Relaxed structures from a DFT study of the gas-phase addition WOF4 + N2H4 → W(NH2NH)(OH)F4

They can include metastable forms and fragments. Learned potentials proposed many of the starting structures.

A free molecule (4 F, 4 H, 2 N, 1 O and 1 W atoms, singlet), relaxed in ωB97X-D3(BJ):
12
pbc="F F F"
W 0.761 0.324 -0.877
F 1.21 1.163 -2.489
F 1.415 1.89 -0.104
F 0.614 -1.201 -1.937
F 2.29 -0.49 -0.168
N 0.033 -0.472 0.78
H 0.632 -0.999 1.404
N -1.307 -0.377 1.202
H -1.726 -1.299 1.276
H -1.367 0.087 2.104
O -0.984 0.837 -0.977
H -1.57 0.536 -0.215

The reactants' complex (4 F, 4 H, 2 N, 1 O and 1 W atoms, singlet), relaxed in ωB97X-D3(BJ):
12
pbc="F F F"
W 1.064 0.614 0.256
F 2.427 1.666 0.913
F 0.339 1.945 -0.956
F 1.94 0.02 -1.279
F -0.272 1.251 1.4
O 1.255 -0.851 1.088
N -0.692 -0.413 -0.668
H -1.257 0.296 -1.133
H -0.38 -1.04 -1.408
N -1.565 -1.179 0.191
H -0.945 -1.793 0.717
H -1.914 -0.515 0.879
